Relaxed crystal structures

MgHg2ZnSe4 (I-4), relaxed in r2SCAN+rVV10:
{"group": "I-4", "cell": {"a": 5.957, "c": 11.908}, "sites": [["Mg", "2a", 0, 0, 0], ["Hg", "2b", 0, 0, 0.5], ["Hg", "2c", 0, 0.5, 0.25], ["Zn", "2d", 0, 0.5, 0.75], ["Se", "8g", 0.2266, 0.2584, 0.8714]]}

Mg2CdTeSe2 (Cc), relaxed in r2SCAN+rVV10:
{"group": "Cc", "cell": {"a": 7.519, "b": 13.018, "c": 7.5, "beta": 109.41}, "sites": [["Cd", "4a", 0, 0.0932, 0], ["Mg", "4a", -0.0307, 0.4178, -0.0197], ["Mg", "4a", 0.4995, 0.2378, -0.0173], ["Te", "4a", 0.3605, 0.411, 0.1055], ["Se", "4a", 0.3619, 0.2419, 0.6176], ["Se", "4a", 0.3738, 0.0823, 0.1171]]}
